Relaxed structures: P3221 SiO2(10-10) on R-3c Cr2O3(01-12)

1 cell of SiO2(10-10) on 1 of Cr2O3(01-12), with [1-210] along [2-1-10]; the film is strained by +1.4% and −0.4% in the plane and −0.1% along its normal. The learned potential PET-MAD placed the film on the substrate, for up to three pairs of terminations. DFT then relaxed up to 6 Å on each side of the interface, with the rest of the substrate held and the rest of the film rigid, and the same atoms of each slab alone.

The strained slab of P3221 SiO2(10-10) alone (30 O and 15 Si atoms), relaxed in r2SCAN+rVV10:
45
Lattice="4.943 0 0 0 5.364 0 0 0 34.56" pbc="T T F"
O 3.419 4.368 6.854
O 0.208 2.143 7.072
Si 3.867 3.116 7.614
Si 1.326 1.326 7.799
O 2.758 1.899 7.89
O 1.041 0.099 8.732
O 4.374 3.398 9.183
Si 0.113 4.691 9.836
O 4.05 0.453 10.406
O 1.062 4.137 11.025
O 2.082 1.758 11.546
Si 3.551 1.125 11.783
Si 1.081 2.91 12.089
O 4.549 2.295 12.315
O 3.503 5.306 12.882
O 1.623 3.518 13.48
Si 2.565 4.705 14.047
O 1.624 0.526 14.614
O 3.503 4.1 15.21
O 4.549 1.748 15.779
Si 1.081 1.134 16.006
Si 3.553 2.91 16.304
O 2.078 2.295 16.53
O 1.032 5.306 17.097
O 4.095 3.518 17.695
Si 0.094 4.705 18.262
O 4.096 0.526 18.83
O 1.032 4.1 19.425
O 2.077 1.748 19.995
Si 3.552 1.134 20.221
Si 1.081 2.91 20.519
O 4.549 2.295 20.745
O 3.503 5.306 21.313
O 1.621 3.52 21.913
Si 2.564 4.705 22.474
O 1.635 0.529 23.059
O 3.5 4.11 23.645
O 4.596 1.79 24.232
Si 1.116 1.146 24.452
Si 3.58 2.931 24.749
O 2.134 2.27 24.991
O 0.986 5.305 25.538
O 4.089 3.58 26.139
Si 4.771 4.951 26.613
O 4.337 0.446 27.773

The interface (20 Cr, 60 O and 15 Si atoms), relaxed in r2SCAN+rVV10:
95
Lattice="4.943 0 0 0 5.364 0 0 0 51.2" pbc="T T F"
O 1.731 1.158 6.688
O 0.745 3.84 6.688
Cr 0.157 0.255 7.106
Cr 2.318 2.937 7.107
O 3.984 1.758 7.664
O 3.434 4.441 7.664
Cr 2.506 0.574 8.478
Cr 4.911 3.255 8.477
O 1.702 2.498 8.92
O 0.773 5.18 8.92
O 3.235 0.728 10.258
O 4.181 3.41 10.258
Cr 2.47 2.636 10.653
Cr 0.002 5.317 10.652
O 0.951 1.416 11.411
O 1.52 4.098 11.411
Cr 2.471 0.296 12.114
Cr 0 2.978 12.114
O 3.232 2.116 12.526
O 4.183 4.798 12.526
O 1.711 0.311 13.92
O 0.76 2.993 13.92
Cr 2.471 2.131 14.332
Cr 0 4.813 14.332
O 3.992 1.011 15.035
O 3.422 3.693 15.035
Cr 0 2.573 15.739
Cr 2.471 5.255 15.739
O 1.711 1.712 16.15
O 0.76 4.394 16.15
O 4.183 2.588 17.545
O 3.232 5.27 17.545
Cr 2.471 1.727 17.956
Cr 0 4.409 17.956
O 0.95 0.606 18.659
O 1.518 3.289 18.663
Cr 4.937 2.166 19.352
Cr 2.471 4.856 19.364
O 3.231 1.316 19.757
O 4.184 3.987 19.772
O 0.746 2.181 21.174
O 1.721 4.86 21.163
Cr 2.466 1.338 21.585
Cr 0.008 4.002 21.55
O 4.018 0.225 22.205
O 3.453 2.901 22.317
Cr 0.041 1.711 22.942
Cr 2.547 4.551 23.025
O 1.706 0.911 23.327
O 0.796 3.579 23.422
O 3.578 4.637 24.665
Si 4.877 3.76 24.829
O 4.433 2.163 25.091
O 1.016 4.196 25.927
O 2.263 1.139 26.398
Si 3.754 1.711 26.533
Si 1.254 0.026 26.983
O 4.753 0.69 27.278
O 3.69 3.065 27.433
O 1.858 4.755 28.336
Si 2.862 3.552 28.734
O 1.997 2.299 29.28
O 3.873 4.086 29.874
O 4.919 1.074 30.444
Si 1.45 1.688 30.67
Si 3.923 5.276 30.968
O 2.448 0.527 31.194
O 1.401 2.88 31.761
O 4.465 4.668 32.36
Si 0.464 3.481 32.926
O 4.465 2.296 33.494
O 1.402 4.086 34.089
O 2.447 1.074 34.659
Si 3.922 1.688 34.885
Si 1.451 5.276 35.184
O 4.919 0.527 35.41
O 3.873 2.88 35.977
O 1.994 4.668 36.575
Si 2.935 3.481 37.142
O 1.994 2.296 37.709
O 3.873 4.086 38.305
O 4.919 1.074 38.874
Si 1.45 1.688 39.101
Si 3.92 5.269 39.4
O 2.453 0.539 39.645
O 1.426 2.91 40.17
O 4.418 4.6 40.78
Si 0.482 3.479 41.352
O 4.739 2.206 42.036
O 1.418 4.257 42.447
O 3.151 0.664 43.31
Si 1.705 0.118 43.382
Si 4.241 1.9 43.602
O 0.596 0.929 44.134
O 3.772 3.116 44.403

The strained slab of P3221 SiO2(10-10) alone (30 O and 15 Si atoms), relaxed in r2SCAN+rVV10:
45
Lattice="4.943 0 0 0 5.364 0 0 0 34.56" pbc="T T F"
O 4.443 4.88 7.185
Si 0.114 3.831 8.08
O 4.484 2.377 8.424
O 1.375 4.086 9.065
O 2.516 1.068 9.597
Si 3.969 1.716 9.805
Si 1.505 5.308 10.134
O 0.041 0.587 10.355
O 3.888 2.911 10.903
O 2.025 4.693 11.531
Si 2.96 3.497 12.086
O 2.022 2.308 12.655
O 3.9 4.097 13.251
O 0.002 1.085 13.821
Si 1.477 1.699 14.047
Si 3.949 5.287 14.345
O 2.474 0.538 14.572
O 1.428 2.891 15.139
O 4.492 4.679 15.737
Si 0.49 3.493 16.303
O 4.492 2.307 16.871
O 1.429 4.097 17.467
O 2.474 1.085 18.036
Si 3.949 1.699 18.263
Si 1.478 5.287 18.561
O 0.003 0.538 18.787
O 3.9 2.891 19.354
O 2.02 4.679 19.952
Si 2.962 3.493 20.519
O 2.021 2.307 21.087
O 3.9 4.097 21.682
O 0.002 1.085 22.252
Si 1.477 1.699 22.478
Si 3.946 5.28 22.778
O 2.479 0.55 23.022
O 1.453 2.921 23.547
O 4.444 4.611 24.157
Si 0.509 3.49 24.73
O 4.765 2.218 25.414
O 1.445 4.268 25.825
O 3.178 0.676 26.687
Si 1.731 0.13 26.759
Si 4.268 1.912 26.979
O 0.623 0.94 27.511
O 3.799 3.128 27.78
